Relaxed surfaces of LaNi4Zn8 (I4/mmm)

Miller indices refer to the conventional cell with roughly a = 8.7 Å, c = 5.1 Å. A slab's termination, or an adsorbate's site, needn't be the most stable one. Unless it was free, the lattice is the bulk crystal's, which may come from another functional.

A (100) slab (2 La, 8 Ni and 16 Zn atoms), relaxed in RPBE with the first 12 atoms held:
26
Lattice="5.1265 0 0 0 8.8096 0 0 0 23.0903" pbc="T T F"
Zn 2.563 0 9.831
Ni 1.282 2.202 10.022
Ni 3.845 2.202 10.022
Ni 1.282 6.607 10.022
Ni 3.845 6.607 10.022
Zn 0 4.405 10.214
Zn 0 0 10.866
Zn 2.563 1.359 12.225
Zn 0 2.394 12.225
La 2.563 4.405 12.225
Zn 0 6.416 12.225
Zn 2.563 7.45 12.225
La 0 0 7.74
Zn 2.563 2.008 7.816
Zn 2.563 6.802 7.816
Zn 0 3.091 7.886
Zn 0 5.719 7.886
Zn 2.563 4.405 9.139
Zn 0 0 14.281
Ni 1.322 2.256 14.268
Ni 3.804 2.256 14.268
Ni 1.322 6.554 14.268
Ni 3.804 6.554 14.268
Zn 0 4.405 14.461
Zn 2.563 0 14.64
Zn 2.563 4.405 15.207

A (100) slab (2 La, 8 Ni and 16 Zn atoms), relaxed in RPBE with the first 13 atoms held:
26
Lattice="5.1265 0 0 0 8.8096 0 0 0 23.0903" pbc="T T F"
La 0 0 6.49
Zn 2.563 2.008 6.566
Zn 0 3.091 6.636
Zn 0 5.719 6.636
Zn 2.563 6.802 6.566
Zn 2.563 4.405 7.889
Zn 2.563 0 8.581
Ni 1.282 2.202 8.772
Ni 3.845 2.202 8.772
Ni 1.282 6.607 8.772
Ni 3.845 6.607 8.772
Zn 0 4.405 8.964
Zn 0 0 9.616
Zn 2.563 1.335 10.902
Zn 0 2.347 10.921
Zn 0 6.462 10.921
Zn 2.563 7.475 10.902
La 2.563 4.405 11.071
Zn 0 0 12.989
Ni 1.322 2.256 12.977
Ni 3.804 2.256 12.977
Ni 1.322 6.554 12.977
Ni 3.804 6.554 12.977
Zn 0 4.405 13.225
Zn 2.563 0 13.335
Zn 2.563 4.405 14.009

A (100) slab (2 La, 8 Ni and 16 Zn atoms), relaxed in RPBE with the first 13 atoms held:
26
Lattice="5.1265 0 0 0 8.8096 0 0 0 23.0903" pbc="T T F"
Zn 2.563 4.405 6.634
Zn 2.563 0 7.201
Zn 0 4.405 7.379
Zn 0 0 7.559
Ni 1.322 2.256 7.572
Ni 3.804 2.256 7.572
Ni 1.322 6.554 7.572
Ni 3.804 6.554 7.572
Zn 2.563 1.359 9.616
Zn 0 2.394 9.616
La 2.563 4.405 9.616
Zn 0 6.416 9.616
Zn 2.563 7.45 9.616
Zn 0 0 11.096
Zn 0 4.405 11.538
Ni 1.279 2.198 11.768
Ni 3.847 2.198 11.768
Ni 1.279 6.612 11.768
Ni 3.847 6.612 11.768
Zn 2.563 0 12.025
Zn 2.563 4.405 12.691
Zn 0 3.085 13.886
Zn 0 5.725 13.886
Zn 2.563 2.003 13.987
Zn 2.563 6.806 13.987
La 0 0 14.177

A (100) slab with H added as an adsorbate (1 H, 4 La, 16 Ni and 32 Zn atoms), relaxed in RPBE with the first 26 atoms held:
53
Lattice="5.1265 8.8096 0 -5.1265 8.8096 0 0 0 23.0903" pbc="T T F"
Zn -2.563 4.405 6.634
Zn 2.563 4.405 6.634
Zn -2.563 8.81 7.201
Zn 2.563 8.81 7.201
Zn 0 4.405 7.379
Zn 0 13.214 7.379
Zn 0 0 7.559
Ni -3.804 6.554 7.572
Ni -1.322 6.554 7.572
Ni 1.322 6.554 7.572
Ni 3.804 6.554 7.572
Zn 0 8.81 7.559
Ni -3.804 11.065 7.572
Ni -1.322 11.065 7.572
Ni 1.322 11.065 7.572
Ni 3.804 11.065 7.572
Zn 0 2.394 9.616
La -2.563 4.405 9.616
La 2.563 4.405 9.616
Zn 0 6.416 9.616
Zn -2.563 7.45 9.616
Zn 2.563 7.45 9.616
Zn -2.563 10.169 9.616
Zn 2.563 10.169 9.616
Zn 0 11.203 9.616
Zn 0 15.226 9.616
Zn 0.026 8.795 11.123
Zn 5.1 8.795 11.123
Zn 0.001 4.396 11.527
Zn -0.001 13.206 11.527
Ni -3.84 6.602 11.763
Ni -1.287 6.602 11.763
Ni 1.28 6.604 11.773
Ni -3.845 10.973 11.802
Ni -1.281 10.973 11.802
Ni 1.281 10.984 11.762
Ni 3.846 10.984 11.762
Ni -1.28 15.413 11.773
Zn -2.563 8.791 11.954
Zn 2.563 8.798 12.056
Zn 2.563 4.425 12.709
Zn 2.563 13.131 12.684
Zn -0.033 3.102 13.858
Zn 0.019 5.746 13.874
Zn 0.033 11.912 13.858
Zn -0.019 14.556 13.874
Zn -2.563 6.657 13.963
Zn 2.563 6.885 13.972
Zn 2.563 10.723 13.972
Zn -2.563 10.943 13.993
La -4.936 8.841 14.228
La -0.191 8.841 14.228
H -2.563 9.482 15.001

A (100) slab with H added as an adsorbate (1 H, 4 La, 16 Ni and 32 Zn atoms), relaxed in RPBE with the first 26 atoms held:
53
Lattice="5.1265 8.8096 0 -5.1265 8.8096 0 0 0 23.0903" pbc="T T F"
Zn -2.563 4.405 6.634
Zn 2.563 4.405 6.634
Zn -2.563 8.81 7.201
Zn 2.563 8.81 7.201
Zn 0 4.405 7.379
Zn 0 13.214 7.379
Zn 0 0 7.559
Ni -3.804 6.554 7.572
Ni -1.322 6.554 7.572
Ni 1.322 6.554 7.572
Ni 3.804 6.554 7.572
Zn 0 8.81 7.559
Ni -3.804 11.065 7.572
Ni -1.322 11.065 7.572
Ni 1.322 11.065 7.572
Ni 3.804 11.065 7.572
Zn 0 2.394 9.616
La -2.563 4.405 9.616
La 2.563 4.405 9.616
Zn 0 6.416 9.616
Zn -2.563 7.45 9.616
Zn 2.563 7.45 9.616
Zn -2.563 10.169 9.616
Zn 2.563 10.169 9.616
Zn 0 11.203 9.616
Zn 0 15.226 9.616
Zn 0.031 8.81 11.099
Zn 5.102 8.81 11.102
Zn 0 4.405 11.534
Zn 0 13.214 11.534
Ni -3.841 6.631 11.784
Ni -1.282 6.631 11.786
Ni 1.281 6.62 11.771
Ni 3.849 6.62 11.771
Ni -3.841 10.988 11.784
Ni -1.282 10.988 11.786
Ni 1.281 10.999 11.771
Ni 3.849 10.999 11.771
Zn -2.56 8.81 11.924
Zn 2.567 8.81 12.051
Zn 2.563 4.445 12.688
Zn 2.563 13.175 12.688
Zn 0.011 3.087 13.872
Zn -0.004 5.722 13.875
Zn -0.004 11.898 13.875
Zn 0.011 14.532 13.872
Zn -2.56 6.728 13.987
Zn 2.566 6.866 13.968
Zn 2.566 10.753 13.968
Zn -2.56 10.891 13.987
La -4.963 8.81 14.201
La -0.158 8.81 14.197
H -2.559 8.81 14.766

A (100) slab with H added as an adsorbate (1 H, 4 La, 16 Ni and 32 Zn atoms), relaxed in RPBE with the first 26 atoms held:
53
Lattice="5.1265 8.8096 0 -5.1265 8.8096 0 0 0 23.0903" pbc="T T F"
La 0 0 6.49
La 0 8.81 6.49
Zn 0 3.091 6.636
Zn 0 5.719 6.636
Zn -2.563 6.802 6.566
Zn 2.563 6.802 6.566
Zn -2.563 10.818 6.566
Zn 2.563 10.818 6.566
Zn 0 11.9 6.636
Zn 0 14.529 6.636
Zn -2.563 4.405 7.889
Zn 2.563 4.405 7.889
Zn -2.563 8.81 8.581
Zn 2.563 8.81 8.581
Ni -1.282 2.202 8.772
Ni 1.282 2.202 8.772
Ni -3.845 6.607 8.772
Ni -1.282 6.607 8.772
Ni 1.282 6.607 8.772
Ni 3.845 6.607 8.772
Ni -1.282 11.012 8.772
Ni 1.282 11.012 8.772
Zn 0 4.405 8.964
Zn 0 13.214 8.964
Zn 0 0 9.616
Zn 0 8.81 9.616
Zn 0 2.35 10.944
Zn 0 6.432 10.914
Zn -2.547 7.465 10.897
Zn 2.546 7.465 10.897
Zn -2.595 10.14 10.913
Zn 2.594 10.14 10.914
Zn 0 11.134 10.917
Zn 0 15.273 10.912
La -2.545 13.217 11.049
La 2.546 13.217 11.049
Zn -0.001 17.528 12.941
Ni -1.322 6.481 12.973
Ni 1.32 6.481 12.973
Zn -0.001 8.758 12.959
Ni -1.337 11.008 12.96
Ni 1.337 11.008 12.96
Ni -1.323 15.298 12.966
Ni 1.321 15.299 12.966
Ni -3.823 10.968 13.073
Ni 3.823 10.969 13.074
Zn 0 4.349 13.226
Zn 0 13.146 13.233
Zn -2.55 8.736 13.338
Zn 2.548 8.736 13.338
Zn -2.559 13.141 13.996
Zn 2.558 13.14 13.996
H 0.001 2.224 14.063

A (100) slab with S added as an adsorbate (4 La, 16 Ni, 1 S and 32 Zn atoms), relaxed in RPBE with the first 26 atoms held:
53
Lattice="5.1265 8.8096 0 -5.1265 8.8096 0 0 0 23.0903" pbc="T T F"
Zn -2.563 4.405 6.634
Zn 2.563 4.405 6.634
Zn -2.563 8.81 7.201
Zn 2.563 8.81 7.201
Zn 0 4.405 7.379
Zn 0 13.214 7.379
Zn 0 0 7.559
Ni -3.804 6.554 7.572
Ni -1.322 6.554 7.572
Ni 1.322 6.554 7.572
Ni 3.804 6.554 7.572
Zn 0 8.81 7.559
Ni -3.804 11.065 7.572
Ni -1.322 11.065 7.572
Ni 1.322 11.065 7.572
Ni 3.804 11.065 7.572
Zn 0 2.394 9.616
La -2.563 4.405 9.616
La 2.563 4.405 9.616
Zn 0 6.416 9.616
Zn -2.563 7.45 9.616
Zn 2.563 7.45 9.616
Zn -2.563 10.169 9.616
Zn 2.563 10.169 9.616
Zn 0 11.203 9.616
Zn 0 15.226 9.616
Zn -5.104 8.81 11.148
Zn -0.022 8.81 11.148
Zn 0 4.405 11.512
Zn 0 13.214 11.512
Ni -3.833 6.597 11.755
Ni -1.294 6.597 11.755
Ni 1.28 6.642 11.805
Ni 3.847 6.642 11.805
Ni -3.833 11.022 11.755
Ni -1.294 11.022 11.755
Ni 1.28 10.977 11.805
Ni 3.847 10.977 11.805
Zn -2.563 8.81 12.043
Zn 2.563 8.81 11.958
Zn 2.563 4.43 12.711
Zn 2.563 13.189 12.711
Zn 0.002 3.089 13.847
Zn -0.002 5.721 13.847
Zn -0.002 11.898 13.847
Zn 0.002 14.531 13.847
Zn -2.563 6.787 13.965
Zn 2.563 6.777 13.995
Zn -2.563 10.832 13.965
Zn 2.563 10.842 13.995
La 0.028 8.81 14.279
La 5.098 8.81 14.279
S 2.563 8.81 15.534

A (100) slab (4 La, 16 Ni and 32 Zn atoms), relaxed in RPBE with the first 26 atoms held:
52
Lattice="5.1265 8.8096 0 -5.1265 8.8096 0 0 0 23.0903" pbc="T T F"
Zn -2.563 4.405 6.634
Zn 2.563 4.405 6.634
Zn -2.563 8.81 7.201
Zn 2.563 8.81 7.201
Zn 0 4.405 7.379
Zn 0 13.214 7.379
Zn 0 0 7.559
Ni -3.804 6.554 7.572
Ni -1.322 6.554 7.572
Ni 1.322 6.554 7.572
Ni 3.804 6.554 7.572
Zn 0 8.81 7.559
Ni -3.804 11.065 7.572
Ni -1.322 11.065 7.572
Ni 1.322 11.065 7.572
Ni 3.804 11.065 7.572
Zn 0 2.394 9.616
La -2.563 4.405 9.616
La 2.563 4.405 9.616
Zn 0 6.416 9.616
Zn -2.563 7.45 9.616
Zn 2.563 7.45 9.616
Zn -2.563 10.169 9.616
Zn 2.563 10.169 9.616
Zn 0 11.203 9.616
Zn 0 15.226 9.616
Zn 0 0 11.125
Zn 0 8.81 11.125
Zn 0 4.405 11.531
Zn 0 13.214 11.531
Ni -1.279 2.197 11.768
Ni 1.279 2.197 11.767
Ni -3.847 6.612 11.767
Ni -1.279 6.612 11.767
Ni 1.279 6.612 11.768
Ni 3.847 6.612 11.768
Ni -1.279 11.007 11.767
Ni 1.279 11.007 11.768
Zn -2.563 8.81 12.035
Zn 2.563 8.81 12.032
Zn -2.563 4.405 12.684
Zn 2.563 4.405 12.684
Zn 0 3.082 13.875
Zn 0 5.728 13.875
Zn 0 11.892 13.875
Zn 0 14.537 13.875
Zn -2.563 6.818 13.974
Zn 2.563 6.818 13.973
Zn -2.563 10.802 13.974
Zn 2.563 10.801 13.973
La 0 0 14.218
La 0 8.81 14.218

A (100) slab (3 La, 12 Ni and 24 Zn atoms), relaxed in r2SCAN with the first 13 atoms held:
39
Lattice="4.9903 0 0 0 8.6153 0 0 0 27.2452" pbc="T T F"
Zn 2.495 1.318 12.128
Zn 0 2.311 12.128
La 2.495 4.308 12.128
Zn 0 6.304 12.128
Zn 2.495 7.298 12.128
Zn 0 0 13.445
Zn 0 4.308 14.124
Ni 1.248 2.154 14.281
Ni 3.743 2.154 14.281
Ni 1.248 6.461 14.281
Ni 3.743 6.461 14.281
Zn 2.495 0 14.439
Zn 2.495 4.308 15.118
La 0 0 7.446
Zn 2.495 1.953 7.905
Zn 2.495 6.662 7.905
Zn 0 3.004 8.034
Zn 0 5.612 8.034
Zn 2.495 4.308 9.107
Zn 2.495 0 9.734
Ni 1.249 2.15 10.026
Ni 3.741 2.15 10.026
Ni 1.249 6.465 10.026
Ni 3.741 6.465 10.026
Zn 0 4.308 10.283
Zn 0 0 10.597
Zn 2.495 2.038 16.385
Zn 0 3.001 16.366
Zn 0 5.614 16.366
Zn 2.495 6.577 16.385
La 0 0 16.563
Ni 1.22 2.11 18.411
Ni 3.771 2.11 18.411
Ni 1.22 6.505 18.411
Ni 3.771 6.505 18.411
Zn 2.495 4.308 18.464
Zn 2.495 0 18.687
Zn 0 4.308 18.698
Zn 0 0 19.413

A (101) slab (3 La, 12 Ni and 24 Zn atoms), relaxed in r2SCAN with the first 15 atoms held:
39
Lattice="6.5831 0 0 0.9457 6.5148 0 0 0 28.2544" pbc="T T F"
Zn 5.277 4.566 11.798
Zn 1.956 1.693 12.138
Zn 4.331 0.691 12.799
Ni 6.11 2.439 12.799
Zn 1.306 4.187 12.799
Ni 3.292 5.696 12.799
Zn 3.681 3.185 13.459
Zn 0.361 0.312 13.799
Zn 2.735 0.624 14.958
Ni 5.165 1.621 14.958
Zn 1.011 2.617 14.958
Ni 2.346 4.878 14.958
La 5.637 4.878 14.958
Zn 3.385 2.929 16.116
Zn 0.065 0.056 16.456
Zn 6.016 5.206 8.021
Zn 3.874 3.353 8.059
Zn 6.282 2.606 8.496
Zn 3.481 5.842 8.496
Ni 4.394 1.006 8.675
Ni 1.627 4.204 8.675
Zn 2.212 1.914 9.402
La 7.429 6.428 10.403
Ni 3.271 0.076 10.688
Zn 4.663 2.304 10.741
Ni 0.545 3.226 10.688
Zn 2.95 4.284 10.741
Ni 4.175 0.746 17.093
Zn 5.868 2.548 17.099
Ni 1.339 4.025 17.093
Zn 3.364 5.441 17.099
Zn 1.918 1.659 17.739
Zn 5.935 5.135 18.152
Ni 6.969 3.092 19.146
Ni 4.061 6.453 19.146
Zn 5.578 0.896 19.168
Zn 1.688 5.391 19.168
La 3.93 3.401 19.676
Zn 1.366 1.182 20.205

A (310) slab (4 La, 16 Ni and 32 Zn atoms), relaxed in r2SCAN with the first 18 atoms held:
52
Lattice="4.9903 0 0 2.4952 13.622 0 0 0 26.0183" pbc="T T F"
Ni 1.248 2.724 11.275
Ni 3.743 2.724 11.275
Zn 2.495 10.785 11.692
Zn 4.99 4.817 11.807
Zn 4.99 11.728 12.006
Zn 4.99 9.119 12.525
La 0 0 12.637
Ni 1.248 6.811 12.637
Ni 3.743 6.811 12.637
Zn 2.495 4.503 12.75
Zn 2.495 1.894 13.269
Zn 2.495 8.805 13.468
Zn 4.99 2.836 13.583
Ni 3.743 10.898 14
Ni 6.238 10.898 14
Zn 4.99 5.337 14.416
Zn 4.99 12.991 14.531
Zn 2.495 6.279 14.731
Zn 2.495 12.816 8.001
Zn 4.989 6.223 8.093
Zn 4.992 13.487 8.293
Ni 3.724 8.16 8.843
Ni 6.259 8.158 8.843
Zn 2.496 10.273 9.03
Zn 2.497 2.415 9.115
Zn 4.991 3.622 9.261
Zn 4.992 10.19 9.524
La 2.495 5.49 9.718
Zn 4.989 1.039 9.771
Ni 3.722 12.248 9.989
Ni 6.26 12.248 9.99
Zn 4.991 7.31 10.658
Zn 2.495 0.575 10.898
Zn 2.495 8.269 10.965
Zn 2.495 3.597 15.234
Ni 1.25 1.366 15.321
Ni 3.74 1.366 15.322
La 4.989 8.254 15.465
Zn 2.496 12.718 15.494
Zn 2.494 10.064 15.865
Zn 4.989 3.266 16.234
Zn 4.987 11.154 16.513
Ni 1.217 5.342 16.664
Ni 3.772 5.342 16.665
Zn 2.495 0.216 17.143
Zn 4.99 0.902 17.465
Zn 2.493 7.236 17.531
Ni 3.774 9.308 17.744
Ni 6.205 9.31 17.744
Zn 2.497 11.574 17.892
Zn 4.989 7.022 18.118
La 2.493 3.456 18.19

A (110) slab (2 La, 8 Ni and 16 Zn atoms), relaxed in r2SCAN with the first 11 atoms held:
26
Lattice="4.9903 0 0 2.4952 6.0919 0 0 0 26.4121" pbc="T T F"
Zn 2.495 1.412 11.088
Zn 4.99 4.68 11.088
La 0 0 12.5
Ni 1.248 3.046 12.5
Ni 3.743 3.046 12.5
Zn 2.495 1.412 13.912
Zn 4.99 4.68 13.912
Zn 4.99 2.114 14.614
Zn 2.495 3.978 14.614
Ni 1.248 0 15.546
Ni 3.743 0 15.546
Zn 4.99 1.472 7.976
Zn 2.495 4.62 7.976
Zn 2.495 1.923 8.39
Zn 4.99 4.169 8.39
Ni 1.263 0 9.448
Ni 3.727 0 9.448
Zn 4.99 2.142 10.44
Zn 2.495 3.95 10.44
Zn 2.495 2.002 16.458
Zn 4.99 4.09 16.458
Zn 4.99 1.312 17.227
Zn 2.495 4.78 17.227
Ni 1.248 3.046 18.305
Ni 3.743 3.046 18.305
La 2.495 0 18.788

A (100) slab (6 La, 24 Ni and 48 Zn atoms), relaxed in r2SCAN:
78
Lattice="4.9903 0 0 0 17.2306 0 0 0 28.5629" pbc="T T F"
La 0 0.063 7.273
Zn 2.495 15.271 7.806
Zn 2.495 2.04 7.903
Zn 0 14.42 7.915
Zn 0 2.909 8.052
Zn 2.495 12.788 9.002
Zn 2.495 4.449 9.202
Zn 2.495 0.011 9.6
Zn 2.495 8.589 9.916
Zn 0 12.811 9.906
Ni 1.245 15.026 9.935
Ni 3.745 15.026 9.935
Ni 1.246 2.211 10.049
Ni 3.744 2.211 10.049
Zn 0 4.405 10.122
Zn 0 8.603 10.175
Ni 1.285 10.764 10.155
Ni 3.705 10.764 10.155
Ni 1.282 6.453 10.292
Ni 3.708 6.453 10.292
Zn 0 0.004 10.444
La 2.495 12.881 11.904
Zn 0 14.951 12.031
Zn 2.495 15.913 11.992
Zn 2.495 1.305 12.079
La 2.495 4.326 12.134
Zn 0 2.283 12.16
Zn 2.495 9.898 12.235
Zn 0 10.835 12.177
Zn 0 6.351 12.317
Zn 2.495 7.312 12.337
Zn 0 17.22 13.377
Zn 0 8.614 13.636
Zn 0 12.912 13.987
Ni 1.253 15.066 14.14
Ni 3.737 15.066 14.14
Zn 0 4.315 14.206
Ni 1.248 2.154 14.281
Ni 3.743 2.154 14.281
Ni 1.248 10.769 14.281
Ni 3.743 10.769 14.281
Ni 1.242 6.472 14.423
Ni 3.748 6.472 14.423
Zn 2.495 17.223 14.357
Zn 2.495 8.626 14.576
Zn 2.495 12.924 14.927
Zn 2.495 4.318 15.186
Zn 0 14.226 16.226
Zn 2.495 15.187 16.246
Zn 0 11.64 16.328
Zn 2.495 2.024 16.403
Zn 2.495 10.703 16.386
La 0 17.213 16.429
Zn 0 3.002 16.484
Zn 2.495 6.587 16.532
Zn 0 5.625 16.571
La 0 8.657 16.659
Zn 2.495 4.304 18.119
Ni 1.213 15.085 18.271
Ni 3.778 15.085 18.271
Ni 1.21 10.775 18.408
Ni 3.78 10.775 18.408
Zn 2.495 12.935 18.388
Zn 2.495 17.133 18.441
Ni 1.249 2.097 18.514
Ni 3.741 2.097 18.514
Ni 1.25 6.512 18.628
Ni 3.74 6.512 18.628
Zn 0 12.949 18.647
Zn 2.495 8.727 18.657
Zn 0 4.297 18.963
Zn 0 17.09 19.361
Zn 0 8.75 19.561
Zn 2.495 1.399 20.511
Zn 2.495 7.118 20.648
Zn 0 2.268 20.66
Zn 0 6.267 20.757
La 2.495 4.245 21.29
